Relaxed crystal structures

SrMnGeO5 (P-3m1), relaxed in r2SCAN+U:
{"group": "P-3m1", "cell": {"a": 5.459, "c": 8.795}, "sites": [["Sr", "2d", "1/3", "2/3", 0.2704], ["Mn", "2d", "1/3", "2/3", 0.6147], ["Ge", "2c", 0, 0, 0.198], ["O", "1a", 0, 0, 0], ["O", "3f", 0.5, 0, 0.5], ["O", "6i", 0.1772, 0.8228, 0.7557]]}

SrMnGeO5 (Pbam), relaxed in r2SCAN+U:
{"group": "Pbam", "cell": {"a": 7.559, "b": 8.459, "c": 5.793}, "sites": [["Sr", "4g", 0.1396, 0.1689, 0], ["Mn", "4f", 0, 0.5, 0.2538], ["Ge", "4h", 0.3925, 0.3561, 0.5], ["O", "4e", 0, 0, 0.2967], ["O", "4g", 0.1455, 0.4519, 0], ["O", "4h", 0.1629, 0.4288, 0.5], ["O", "8i", 0.4015, 0.2092, 0.266]]}

SrMnGeO5 (Cmce), relaxed in r2SCAN+U:
{"group": "Cmce", "cell": {"a": 5.465, "b": 9.751, "c": 13.738}, "sites": [["Sr", "8f", 0, 0.3364, 0.0824], ["Mn", "8f", 0, 0.6708, 0.1764], ["Ge", "8f", 0, 0.0058, 0.1362], ["O", "8f", 0, 0.8351, 0.0939], ["O", "16g", 0.2563, 0.0934, 0.0868], ["O", "8e", 0.25, 0.7446, 0.25], ["O", "8f", 0, 0.0038, 0.263]]}

SrMnGeO5 (C2/m), relaxed in r2SCAN+U:
{"group": "C2/m", "cell": {"a": 9.657, "b": 5.576, "c": 8.49, "beta": 125.6}, "sites": [["Sr", "4i", 0.415, 0, 0.167], ["Mn", "4i", 0.8374, 0, 0.3441], ["Ge", "4i", 0.1368, 0, 0.2738], ["O", "4i", 0.9166, 0, 0.177], ["O", "8j", 0.1763, 0.251, 0.1768], ["O", "4h", 0, 0.2244, 0.5], ["O", "4i", 0.2644, 0, 0.5264]]}

SrMnGeO5 (P63/mmc), relaxed in r2SCAN+U:
{"group": "P6_3/mmc", "cell": {"a": 5.587, "c": 14.095}, "sites": [["Sr", "4f", "1/3", "2/3", 0.0846], ["Mn", "4f", "2/3", "1/3", 0.1672], ["Ge", "4e", 0, 0, 0.1296], ["O", "2b", 0, 0, 0.25], ["O", "12k", 0.8293, 0.6586, 0.085], ["O", "6h", 0.5186, 0.0372, 0.25]]}

SrMnSiO5 (P63/mmc), relaxed in r2SCAN+U:
{"group": "P6_3/mmc", "cell": {"a": 5.488, "c": 13.908}, "sites": [["Sr", "4f", "1/3", "2/3", 0.094], ["Mn", "4f", "2/3", "1/3", 0.1666], ["Si", "4e", 0, 0, 0.1343], ["O", "2b", 0, 0, 0.25], ["O", "12k", 0.8386, 0.6772, 0.0909], ["O", "6h", 0.5157, 0.0314, 0.25]]}

SrMnSiO5 (Cmce), relaxed in r2SCAN+U:
{"group": "Cmce", "cell": {"a": 5.405, "b": 9.53, "c": 13.639}, "sites": [["Sr", "8f", 0, 0.3381, 0.0845], ["Mn", "8f", 0, 0.6694, 0.1786], ["Si", "8f", 0, 0.0047, 0.1334], ["O", "8f", 0, 0.8411, 0.0957], ["O", "16g", 0.2467, 0.0866, 0.0908], ["O", "8e", 0.25, 0.7516, 0.25], ["O", "8f", 0, 0.0069, 0.2523]]}

SrMnGeO5 (P212121), relaxed in r2SCAN+U:
{"group": "P2_12_12_1", "cell": {"a": 6.699, "b": 5.9, "c": 9.27}, "sites": [["Sr", "4a", 0.5194, 0.7549, 0.1124], ["Mn", "4a", 1.0012, -0.0003, 0.2496], ["Ge", "4a", 0.2677, 0.2503, -0.0087], ["O", "4a", 0.1524, 0.251, 0.1715], ["O", "4a", 0.5147, 0.2426, 0.1012], ["O", "4a", 0.3382, 0.5149, -0.0838], ["O", "4a", 0.331, -0.0145, -0.0869], ["O", "4a", 0.8538, 0.248, 0.3262]]}

SrMnSiO5 (Pnma), relaxed in r2SCAN+U:
{"group": "Pnma", "cell": {"a": 6.538, "b": 5.832, "c": 9.075}, "sites": [["Sr", "4c", 0.016, 0.25, 0.364], ["Mn", "4a", 0, 0, 0], ["Si", "4c", 0.2342, 0.25, 0.757], ["O", "4c", 0.1405, 0.25, 0.0843], ["O", "4c", 0.3386, 0.25, 0.5818], ["O", "4c", 0.4859, 0.25, 0.8391], ["O", "8d", 0.1753, 0.0011, 0.8356]]}

SrMnGeO5 (Pnnm), relaxed in r2SCAN+U:
{"group": "Pnnm", "cell": {"a": 7.234, "b": 10.405, "c": 5.651}, "sites": [["Sr", "4g", 0.5384, 0.2032, 0], ["Mn", "4e", 0, 0, 0.2291], ["Ge", "4g", 0.3183, 0.0289, 0.5], ["O", "4g", 0.3912, 0.3999, 0.5], ["O", "4g", 0.3895, 0.4104, 0], ["O", "4g", 0.0416, 0.3847, 0], ["O", "8h", 0.2187, 0.1062, 0.2511]]}

SrMnGeO5 (P212121), relaxed in r2SCAN+U:
{"group": "P2_12_12_1", "cell": {"a": 5.55, "b": 12.868, "c": 6.095}, "sites": [["Sr", "4a", 0.4601, 0.1034, 0.3249], ["Mn", "4a", -0.0493, -0.0104, 0.3187], ["Ge", "4a", 0.9422, 0.2433, 0.1472], ["O", "4a", 0.2, 0.973, 0.4852], ["O", "4a", 0.7742, 0.0233, 0.0263], ["O", "4a", -0.0107, 0.141, 0.3278], ["O", "4a", 0.9601, 0.8526, 0.2107], ["O", "4a", 0.6257, 0.2549, 0.0933]]}

SrMnGeO5 (P43), relaxed in r2SCAN+U:
{"group": "P4_3", "cell": {"a": 7.611, "c": 7.015}, "sites": [["Sr", "4a", 0.1358, 0.3426, 0], ["Mn", "4a", 0.0568, 0.8063, 0.9266], ["Ge", "4a", 0.2798, 0.378, 0.4651], ["O", "4a", 0.0171, 0.8097, 0.1895], ["O", "4a", 0.0617, 0.4152, 0.3872], ["O", "4a", 0.1039, 0.8278, 0.6652], ["O", "4a", 0.2786, 0.6725, 0.9375], ["O", "4a", 0.3429, 0.6036, 0.5011]]}

SrGe2O5 (P43), relaxed in r2SCAN+U:
{"group": "P4_3", "cell": {"a": 7.618, "c": 7.061}, "sites": [["Sr", "4a", 0.1361, 0.3431, 0], ["Ge", "4a", 0.0563, 0.8067, 0.925], ["Ge", "4a", 0.2809, 0.3781, 0.4648], ["O", "4a", 0.0215, 0.8096, 0.1833], ["O", "4a", 0.0623, 0.414, 0.3877], ["O", "4a", 0.1004, 0.8248, 0.6672], ["O", "4a", 0.2769, 0.6723, 0.9358], ["O", "4a", 0.3445, 0.6028, 0.5019]]}

SrGe2O5 (P212121), relaxed in r2SCAN+U:
{"group": "P2_12_12_1", "cell": {"a": 6.735, "b": 5.879, "c": 9.303}, "sites": [["Sr", "4a", 0.5193, 0.7579, 0.1137], ["Ge", "4a", 1.002, -0.0011, 0.2494], ["Ge", "4a", 0.2705, 0.2508, -0.0083], ["O", "4a", 0.1581, 0.2517, 0.1703], ["O", "4a", 0.5186, 0.2369, 0.0997], ["O", "4a", 0.3435, 0.515, -0.0843], ["O", "4a", 0.331, -0.0138, -0.0897], ["O", "4a", 0.8565, 0.2463, 0.3249]]}
